Relaxed structures: P-3m1 CaCd2Sb2(0001) on Pm-3m SrTiO3(100)

5 cells of CaCd2Sb2(0001) on 6 of SrTiO3(100), with [1-100] along [010]; the film is strained by +0.4% and −3.4% in the plane and +1.2% along its normal. The learned potential PET-MAD placed the film on the substrate, for up to three pairs of terminations. DFT then relaxed up to 6 Å on each side of the interface, with the rest of the substrate held and the rest of the film rigid, and the same atoms of each slab alone.

The interface (15 Ca, 30 Cd, 90 O, 30 Sb, 30 Sr and 30 Ti atoms), relaxed in r2SCAN+rVV10:
225
Lattice="-7.804 0 0 -3.902 -11.7059 0 0 0 53.76" pbc="T T F"
O -9.717 -11.671 6.622
O -5.815 -11.671 6.622
O -7.758 -9.727 6.628
O -3.856 -9.727 6.628
O -9.717 -7.77 6.622
O -5.815 -7.77 6.622
O -7.758 -5.825 6.628
O -3.856 -5.825 6.628
O -5.815 -3.868 6.622
O -1.913 -3.868 6.622
O -7.758 -1.923 6.628
O -3.856 -1.923 6.628
Ti -9.816 -9.801 6.715
Ti -5.914 -9.801 6.715
Ti -5.914 -5.899 6.715
Ti -2.012 -5.899 6.715
Ti -5.914 -1.997 6.715
Ti -2.012 -1.997 6.715
Sr -7.839 -7.82 8.456
Sr -3.937 -7.82 8.456
Sr -7.839 -3.918 8.456
Sr -3.937 -3.918 8.456
Sr -3.937 -0.016 8.456
Sr -0.035 -0.016 8.456
O -9.736 -9.749 8.556
O -5.834 -9.749 8.556
O -9.736 -5.847 8.556
O -5.834 -5.847 8.556
O -5.834 -1.945 8.556
O -1.932 -1.945 8.556
Ti -9.798 -9.758 10.524
O -7.782 -9.754 10.506
Ti -5.896 -9.758 10.524
O -3.88 -9.754 10.506
O -9.727 -7.803 10.507
O -5.825 -7.803 10.507
O -7.782 -5.852 10.506
Ti -5.896 -5.856 10.524
O -3.88 -5.852 10.506
Ti -1.994 -5.856 10.524
O -5.825 -3.901 10.507
O -1.923 -3.901 10.507
O -7.782 -1.95 10.506
Ti -5.896 -1.954 10.524
O -3.88 -1.95 10.506
Ti -1.994 -1.954 10.524
O -5.825 0 10.507
O -1.923 0 10.507
O -9.755 -9.755 12.446
O -5.853 -9.755 12.446
Sr -7.804 -7.804 12.446
Sr -3.902 -7.804 12.446
O -5.853 -5.853 12.446
O -1.951 -5.853 12.446
Sr -7.804 -3.902 12.446
Sr -3.902 -3.902 12.446
O -5.853 -1.951 12.446
O -1.951 -1.951 12.446
Sr -3.902 0 12.446
Sr 0 0 12.446
Ti -9.755 -9.755 14.397
O -7.804 -9.755 14.397
Ti -5.853 -9.755 14.397
O -3.902 -9.755 14.397
O -9.755 -7.804 14.397
O -5.853 -7.804 14.397
O -7.804 -5.853 14.397
Ti -5.853 -5.853 14.397
O -3.902 -5.853 14.397
Ti -1.951 -5.853 14.397
O -5.853 -3.902 14.397
O -1.951 -3.902 14.397
O -7.804 -1.951 14.397
Ti -5.853 -1.951 14.397
O -3.902 -1.951 14.397
Ti -1.951 -1.951 14.397
O -5.853 0 14.397
O -1.951 0 14.397
O -9.755 -9.755 16.348
O -5.853 -9.755 16.348
Sr -7.804 -7.804 16.348
Sr -3.902 -7.804 16.348
O -5.853 -5.853 16.348
O -1.951 -5.853 16.348
Sr -7.804 -3.902 16.348
Sr -3.902 -3.902 16.348
O -5.853 -1.951 16.348
O -1.951 -1.951 16.348
Sr -3.902 0 16.348
Sr 0 0 16.348
Ti -9.755 -9.755 18.299
O -7.804 -9.755 18.299
Ti -5.853 -9.755 18.299
O -3.902 -9.755 18.299
O -9.755 -7.804 18.299
O -5.853 -7.804 18.299
O -7.804 -5.853 18.299
Ti -5.853 -5.853 18.299
O -3.902 -5.853 18.299
Ti -1.951 -5.853 18.299
O -5.853 -3.902 18.299
O -1.951 -3.902 18.299
O -7.804 -1.951 18.299
Ti -5.853 -1.951 18.299
O -3.902 -1.951 18.299
Ti -1.951 -1.951 18.299
O -5.853 0 18.299
O -1.951 0 18.299
O -5.84 -9.747 20.209
Sr -7.788 -7.805 20.211
Sr -3.909 -7.808 20.211
Sr -7.811 -3.897 20.211
Sr -3.885 -3.9 20.211
O -1.938 -1.959 20.209
Sr -3.871 0.001 20.203
Sr -0.019 0.001 20.205
O -9.775 -9.74 20.259
O -9.753 -5.863 20.259
O -5.851 -5.843 20.26
O -5.874 -1.965 20.259
O -7.817 -9.752 22.142
O -3.915 -1.953 22.14
O -1.936 0 22.104
Ti -9.736 -9.756 22.208
Ti -5.844 -9.772 22.235
O -3.885 -9.759 22.226
O -5.834 -7.814 22.156
O -7.797 -5.859 22.228
Ti -5.838 -5.877 22.241
Ti -9.74 -5.827 22.242
O -3.895 -5.846 22.228
O -1.932 -3.891 22.155
O -7.787 -1.945 22.227
Ti -5.833 -1.948 22.208
Ti -1.942 -1.932 22.235
O -5.853 0.001 22.234
O -9.753 -7.785 22.261
O -5.851 -3.92 22.26
Sr -11.701 -11.704 24.006
Sr -7.782 -7.831 23.968
Sr -3.879 -7.842 23.97
Sr -7.78 -3.862 23.97
Sr -3.88 -3.873 23.967
Sr -3.884 0.001 23.996
O -5.923 -9.825 24.073
O -2.023 -1.882 24.073
O -9.709 -9.736 24.191
O -5.854 -6.02 24.2
O -1.952 -5.684 24.2
O -5.806 -1.969 24.19
Cd -9.644 -9.488 26.459
Cd -5.776 -6.666 26.471
Cd -1.875 -5.029 26.473
Cd -5.74 -2.209 26.458
Cd -5.645 -11.698 27.038
Sb -4.473 -9.185 27.298
Sb -8.374 -2.505 27.297
Sb -8.31 -7.186 27.449
Sb -4.409 -4.508 27.45
Sb -8.345 -11.7 27.502
Ca -10.898 -11.699 29.303
Ca -7.01 -9.348 29.347
Ca -3.138 -7.002 29.283
Ca -7.04 -4.69 29.282
Ca -3.108 -2.345 29.347
Sb -5.728 -11.699 31.106
Sb -9.647 -9.355 31.123
Sb -5.737 -7.011 31.125
Sb -1.835 -4.681 31.124
Sb -5.745 -2.337 31.123
Cd -8.378 -11.699 32.158
Cd -4.476 -9.357 32.158
Cd -8.378 -7.016 32.158
Cd -4.476 -4.675 32.158
Cd -8.378 -2.334 32.158
Cd -5.697 -11.697 34.099
Cd -9.599 -9.355 34.099
Cd -5.697 -7.014 34.099
Cd -1.795 -4.673 34.099
Cd -5.697 -2.332 34.099
Sb -8.331 -11.696 35.151
Sb -4.429 -9.355 35.151
Sb -8.331 -7.014 35.151
Sb -4.429 -4.673 35.151
Sb -8.331 -2.332 35.151
Ca -10.94 -11.698 36.964
Ca -7.037 -9.357 36.964
Ca -3.135 -7.016 36.964
Ca -7.037 -4.674 36.964
Ca -3.135 -2.333 36.964
Sb -5.744 -11.697 38.779
Sb -9.646 -9.356 38.779
Sb -5.744 -7.015 38.779
Sb -1.842 -4.674 38.779
Sb -5.744 -2.333 38.779
Cd -8.378 -11.699 39.828
Cd -4.476 -9.357 39.828
Cd -8.378 -7.016 39.828
Cd -4.476 -4.675 39.828
Cd -8.378 -2.334 39.828
Cd -5.697 -11.697 41.77
Cd -9.599 -9.355 41.77
Cd -5.697 -7.014 41.77
Cd -1.795 -4.673 41.77
Cd -5.697 -2.332 41.77
Sb -8.331 -11.696 42.821
Sb -4.429 -9.355 42.821
Sb -8.331 -7.014 42.821
Sb -4.429 -4.673 42.821
Sb -8.331 -2.332 42.821
Ca -10.958 -11.698 44.616
Ca -7.056 -9.357 44.616
Ca -3.154 -7.016 44.616
Ca -7.056 -4.675 44.616
Ca -3.154 -2.334 44.616
Sb -5.75 -11.697 46.593
Sb -9.652 -9.356 46.593
Sb -5.75 -7.015 46.593
Sb -1.848 -4.674 46.593
Sb -5.75 -2.333 46.593
Cd -8.396 -11.7 47.195
Cd -4.494 -9.359 47.195
Cd -8.396 -7.018 47.195
Cd -4.494 -4.677 47.195
Cd -8.396 -2.336 47.195

The strained slab of P-3m1 CaCd2Sb2(0001) alone (15 Ca, 30 Cd and 30 Sb atoms), relaxed in r2SCAN+rVV10:
75
Lattice="-7.804 0 0 -3.902 -11.7059 0 0 0 33.6" pbc="T T F"
Cd -5.639 -11.695 6.574
Cd -9.541 -9.354 6.574
Cd -5.638 -7.013 6.574
Cd -1.737 -4.671 6.574
Cd -5.639 -2.33 6.574
Sb -8.285 -11.694 7.196
Sb -4.383 -9.353 7.197
Sb -8.285 -7.012 7.196
Sb -4.383 -4.671 7.196
Sb -8.285 -2.329 7.197
Ca -10.877 -11.696 9.139
Ca -6.976 -9.355 9.14
Ca -3.073 -7.014 9.139
Ca -6.975 -4.673 9.139
Ca -3.074 -2.332 9.14
Sb -5.699 -11.696 10.949
Sb -9.601 -9.355 10.949
Sb -5.699 -7.014 10.948
Sb -1.796 -4.673 10.949
Sb -5.699 -2.332 10.949
Cd -8.338 -11.696 11.985
Cd -4.436 -9.355 11.985
Cd -8.338 -7.013 11.985
Cd -4.436 -4.672 11.985
Cd -8.338 -2.331 11.985
Cd -5.658 -11.694 13.926
Cd -9.56 -9.353 13.926
Cd -5.658 -7.011 13.926
Cd -1.756 -4.67 13.926
Cd -5.658 -2.329 13.926
Sb -8.292 -11.694 14.978
Sb -4.39 -9.352 14.978
Sb -8.292 -7.011 14.978
Sb -4.39 -4.67 14.978
Sb -8.292 -2.329 14.978
Ca -10.9 -11.695 16.791
Ca -6.998 -9.354 16.791
Ca -3.096 -7.013 16.791
Ca -6.998 -4.671 16.791
Ca -3.096 -2.33 16.791
Sb -5.705 -11.694 18.606
Sb -9.607 -9.353 18.606
Sb -5.705 -7.012 18.606
Sb -1.803 -4.671 18.606
Sb -5.705 -2.33 18.606
Cd -8.338 -11.696 19.655
Cd -4.436 -9.355 19.655
Cd -8.338 -7.013 19.655
Cd -4.436 -4.672 19.655
Cd -8.338 -2.331 19.655
Cd -5.658 -11.694 21.597
Cd -9.56 -9.353 21.597
Cd -5.658 -7.011 21.597
Cd -1.756 -4.67 21.597
Cd -5.658 -2.329 21.597
Sb -8.292 -11.694 22.648
Sb -4.39 -9.352 22.648
Sb -8.292 -7.011 22.648
Sb -4.39 -4.67 22.648
Sb -8.292 -2.329 22.648
Ca -10.919 -11.696 24.443
Ca -7.017 -9.354 24.443
Ca -3.115 -7.013 24.443
Ca -7.017 -4.672 24.443
Ca -3.115 -2.331 24.443
Sb -5.711 -11.694 26.42
Sb -9.613 -9.353 26.42
Sb -5.711 -7.012 26.42
Sb -1.809 -4.671 26.42
Sb -5.711 -2.33 26.42
Cd -8.357 -11.697 27.022
Cd -4.455 -9.356 27.022
Cd -8.357 -7.015 27.022
Cd -4.455 -4.674 27.022
Cd -8.357 -2.333 27.022

The interface (15 Ca, 30 Cd, 90 O, 30 Sb, 30 Sr and 30 Ti atoms), relaxed in r2SCAN+rVV10:
225
Lattice="-7.804 0 0 -3.902 -11.7059 0 0 0 53.76" pbc="T T F"
O -9.758 -9.758 6.698
O -5.856 -9.758 6.698
O -5.856 -5.856 6.698
O -1.954 -5.856 6.698
O -5.856 -1.954 6.698
O -1.954 -1.954 6.698
Sr -11.702 -11.704 6.907
Sr -7.8 -11.704 6.907
Sr -7.8 -7.802 6.907
Sr -3.898 -7.802 6.907
Sr -7.8 -3.9 6.907
Sr -3.898 -3.9 6.907
Ti -9.754 -9.754 8.599
O -7.805 -9.757 8.644
Ti -5.852 -9.754 8.599
O -3.903 -9.757 8.644
O -9.756 -7.806 8.643
O -5.854 -7.806 8.643
O -7.805 -5.855 8.644
Ti -5.852 -5.852 8.599
O -3.903 -5.855 8.644
Ti -1.95 -5.852 8.599
O -5.854 -3.904 8.643
O -1.952 -3.904 8.643
O -7.805 -1.953 8.644
O -3.903 -1.953 8.644
Ti -5.852 -1.95 8.599
Ti -1.95 -1.95 8.599
O -5.854 -0.002 8.643
O -1.952 -0.002 8.643
O -9.756 -9.757 10.61
O -5.854 -9.757 10.61
O -5.854 -5.855 10.61
O -1.952 -5.855 10.61
O -5.854 -1.953 10.61
O -1.952 -1.953 10.61
Sr -7.802 -7.803 10.652
Sr -3.9 -7.803 10.652
Sr -7.802 -3.901 10.652
Sr -3.9 -3.901 10.652
Sr -7.802 0.001 10.652
Sr -3.9 0.001 10.652
Ti -9.755 -9.755 12.545
O -7.804 -9.755 12.545
Ti -5.853 -9.755 12.545
O -3.902 -9.755 12.545
O -9.755 -7.804 12.545
O -5.853 -7.804 12.545
O -7.804 -5.853 12.545
Ti -5.853 -5.853 12.545
O -3.902 -5.853 12.545
Ti -1.951 -5.853 12.545
O -5.853 -3.902 12.545
O -1.951 -3.902 12.545
O -7.804 -1.951 12.545
Ti -5.853 -1.951 12.545
O -3.902 -1.951 12.545
Ti -1.951 -1.951 12.545
O -5.853 0 12.545
O -1.951 0 12.545
O -9.755 -9.755 14.496
O -5.853 -9.755 14.496
Sr -7.804 -7.804 14.496
Sr -3.902 -7.804 14.496
O -5.853 -5.853 14.496
O -1.951 -5.853 14.496
Sr -7.804 -3.902 14.496
Sr -3.902 -3.902 14.496
O -5.853 -1.951 14.496
O -1.951 -1.951 14.496
Sr -3.902 0 14.496
Sr 0 0 14.496
Ti -9.755 -9.755 16.447
O -7.804 -9.755 16.447
Ti -5.853 -9.755 16.447
O -3.902 -9.755 16.447
O -9.755 -7.804 16.447
O -5.853 -7.804 16.447
O -7.804 -5.853 16.447
Ti -5.853 -5.853 16.447
O -3.902 -5.853 16.447
Ti -1.951 -5.853 16.447
O -5.853 -3.902 16.447
O -1.951 -3.902 16.447
O -7.804 -1.951 16.447
Ti -5.853 -1.951 16.447
O -3.902 -1.951 16.447
Ti -1.951 -1.951 16.447
O -5.853 0 16.447
O -1.951 0 16.447
O -9.755 -9.755 18.398
O -5.853 -9.755 18.398
Sr -7.804 -7.804 18.398
Sr -3.902 -7.804 18.398
O -5.853 -5.853 18.398
O -1.951 -5.853 18.398
Sr -7.804 -3.902 18.398
Sr -3.902 -3.902 18.398
O -5.853 -1.951 18.398
O -1.951 -1.951 18.398
Sr -3.902 0 18.398
Sr 0 0 18.398
O -9.764 -11.697 20.329
O -5.873 -11.702 20.349
Ti -9.736 -9.788 20.326
Ti -5.826 -9.768 20.336
O -3.917 -9.752 20.321
O -9.77 -7.788 20.341
O -5.865 -7.802 20.342
Ti -9.73 -5.886 20.341
Ti -5.837 -5.867 20.318
O -7.816 -5.843 20.328
O -5.866 -3.896 20.325
Ti -5.833 -1.975 20.311
Ti -1.921 -1.97 20.337
O -7.821 -1.939 20.321
O -7.816 -9.746 20.369
O -3.914 -5.844 20.362
O -1.964 -3.885 20.357
O -3.913 -1.947 20.375
O -5.942 -1.933 22.247
O -5.829 -9.761 22.321
O -9.834 -9.715 22.27
Sr -7.78 -7.845 22.347
Sr -3.884 -7.837 22.333
O -5.912 -5.847 22.27
O -1.936 -5.808 22.322
Sr -3.841 -3.934 22.32
Sr -3.834 -0.027 22.332
Sr -0.02 -0.029 22.348
Sr -7.828 -3.943 22.354
O -1.918 -1.916 22.359
O -5.879 -3.87 24.02
O -5.875 0.001 24.017
Ti -9.693 -9.893 24.125
O -9.794 -7.807 24.147
O -5.865 -7.739 24.137
Ti -5.789 -5.878 24.116
Ti -5.802 -2.033 24.07
O -7.861 -9.757 24.176
Ti -5.789 -9.752 24.231
Ti -9.706 -6.011 24.229
O -3.94 -5.78 24.207
O -3.962 -1.929 24.192
O -5.945 -11.628 24.342
O -3.926 -9.696 24.304
O -7.833 -5.88 24.306
O -2.025 -3.864 24.312
Ti -1.92 -2.025 24.277
O -7.824 -1.921 24.341
Cd -3.578 -4.171 26.228
Cd -7.463 -11.422 26.26
Cd -3.597 -8.831 26.563
Cd -7.498 -6.665 26.603
Cd -7.481 -1.88 26.685
Sb -10.041 -11.202 27.336
Sb -6.241 -9.051 27.322
Sb -6.146 -4.286 27.342
Sb -2.336 -6.477 27.36
Sb -2.321 -1.937 27.429
Ca -4.904 -11.265 29.209
Ca -8.808 -8.924 29.217
Ca -4.916 -6.596 29.212
Ca -8.799 -4.252 29.225
Ca -4.911 -1.906 29.221
Sb -7.53 -11.272 31.049
Sb -3.628 -8.928 31.038
Sb -7.53 -6.593 31.039
Sb -7.53 -1.905 31.037
Sb -3.629 -4.249 31.051
Cd -10.17 -11.272 32.073
Cd -6.268 -8.93 32.073
Cd -2.366 -6.589 32.073
Cd -6.268 -4.248 32.073
Cd -2.366 -1.907 32.073
Cd -7.489 -11.27 34.015
Cd -3.587 -8.928 34.015
Cd -7.489 -6.587 34.015
Cd -3.587 -4.246 34.015
Cd -7.489 -1.905 34.015
Sb -10.123 -11.269 35.066
Sb -6.221 -8.928 35.066
Sb -2.319 -6.587 35.066
Sb -6.221 -4.246 35.066
Sb -2.319 -1.905 35.066
Ca -4.928 -11.271 36.88
Ca -8.83 -8.93 36.88
Ca -4.928 -6.588 36.88
Ca -8.83 -4.247 36.88
Ca -4.928 -1.906 36.88
Sb -7.536 -11.27 38.694
Sb -3.634 -8.929 38.694
Sb -7.536 -6.588 38.694
Sb -3.634 -4.247 38.694
Sb -7.536 -1.906 38.694
Cd -10.17 -11.272 39.744
Cd -6.268 -8.93 39.744
Cd -2.366 -6.589 39.744
Cd -6.268 -4.248 39.744
Cd -2.366 -1.907 39.744
Cd -7.489 -11.27 41.685
Cd -3.587 -8.928 41.685
Cd -7.489 -6.587 41.685
Cd -3.587 -4.246 41.685
Cd -7.489 -1.905 41.685
Sb -10.123 -11.269 42.737
Sb -6.221 -8.928 42.737
Sb -2.319 -6.587 42.737
Sb -6.221 -4.246 42.737
Sb -2.319 -1.905 42.737
Ca -4.946 -11.271 44.532
Ca -8.848 -8.93 44.532
Ca -4.946 -6.589 44.532
Ca -8.848 -4.248 44.532
Ca -4.946 -1.907 44.532
Sb -7.542 -11.27 46.509
Sb -3.64 -8.929 46.509
Sb -7.542 -6.588 46.509
Sb -3.64 -4.247 46.509
Sb -7.542 -1.906 46.509
Cd -10.188 -11.273 47.111
Cd -6.286 -8.932 47.111
Cd -2.384 -6.591 47.111
Cd -6.286 -4.25 47.111
Cd -2.384 -1.909 47.111
